Relaxed crystal structures

YbBi2O4Br (P4/mmm), relaxed in r2SCAN:
{"group": "P4/mmm", "cell": {"a": 3.853, "c": 9.241}, "sites": [["Yb", "1a", 0, 0, 0], ["Bi", "2h", 0.5, 0.5, 0.2666], ["O", "4i", 0, 0.5, 0.1462], ["Br", "1b", 0, 0, 0.5]]}

YbBi2O4Cl (P4/mmm), relaxed in r2SCAN:
{"group": "P4/mmm", "cell": {"a": 3.835, "c": 8.955}, "sites": [["Yb", "1a", 0, 0, 0], ["Bi", "2h", 0.5, 0.5, 0.2762], ["O", "4i", 0, 0.5, 0.1511], ["Cl", "1b", 0, 0, 0.5]]}

YbSb2O4Cl (P21/c), relaxed in r2SCAN:
{"group": "P2_1/c", "cell": {"a": 8.889, "b": 5.409, "c": 5.394, "beta": 90.42}, "sites": [["Yb", "2a", 0, 0, 0], ["Sb", "4e", 0.283, 0.5276, 0.9599], ["O", "4e", 0.1282, 0.3108, 0.8205], ["O", "4e", 0.1723, 0.7191, 0.2339], ["Cl", "2b", 0.5, 0, 0]]}

YbBi2O4I (P4/mmm), relaxed in r2SCAN:
{"group": "P4/mmm", "cell": {"a": 3.885, "c": 9.668}, "sites": [["Yb", "1a", 0, 0, 0], ["Bi", "2h", 0.5, 0.5, 0.2532], ["O", "4i", 0, 0.5, 0.1393], ["I", "1b", 0, 0, 0.5]]}

YbAs2O4Cl (P21/c), relaxed in r2SCAN:
{"group": "P2_1/c", "cell": {"a": 8.463, "b": 5.306, "c": 5.203, "beta": 91.7}, "sites": [["Yb", "2a", 0, 0, 0], ["As", "4e", 0.2851, 0.5485, 0.9492], ["O", "4e", 0.131, 0.3429, 0.8618], ["O", "4e", 0.1809, 0.7134, 0.2257], ["Cl", "2b", 0.5, 0, 0]]}

Yb(NO2)2Cl (Pc), relaxed in r2SCAN:
{"group": "Pc", "cell": {"a": 5.108, "b": 7.212, "c": 7.803, "beta": 94.11}, "sites": [["Yb", "2a", 0, 0.2478, 0], ["N", "2a", 0.0177, 0.0117, 0.7741], ["N", "2a", 0.974, 0.4875, 0.7086], ["Cl", "2a", 0.5047, 0.1738, 0.0397], ["O", "2a", 0.0076, 0.065, 0.6224], ["O", "2a", 0.0317, 0.1592, 0.2962], ["O", "2a", 0.1804, 0.4605, 0.802], ["O", "2a", 0.7764, 0.4037, 0.7517]]}

Lu(NO2)2Cl (Pmc21), no spin, relaxed in r2SCAN:
{"group": "Pmc2_1", "cell": {"a": 5.084, "b": 7.035, "c": 7.856}, "sites": [["Lu", "2a", 0, 0.2478, 0], ["N", "2a", 0, 0.0166, 0.2338], ["N", "2a", 0, 0.4807, 0.2922], ["Cl", "2b", 0.5, 0.1738, 0.9549], ["O", "2a", 0, 0.0665, 0.3859], ["O", "2a", 0, 0.1593, 0.7105], ["O", "4c", 0.2071, 0.4277, 0.2205]]}

YbP2O4Cl (Pmmm), relaxed in r2SCAN:
{"group": "Pmmm", "cell": {"a": 6.306, "b": 6.205, "c": 8.627}, "sites": [["Yb", "2q", 0, 0, 0.2389], ["P", "4z", 0.3176, 0.3165, 0.5], ["O", "8A", 0.2279, 0.233, 0.3502], ["Cl", "2i", 0.2537, 0, 0]]}
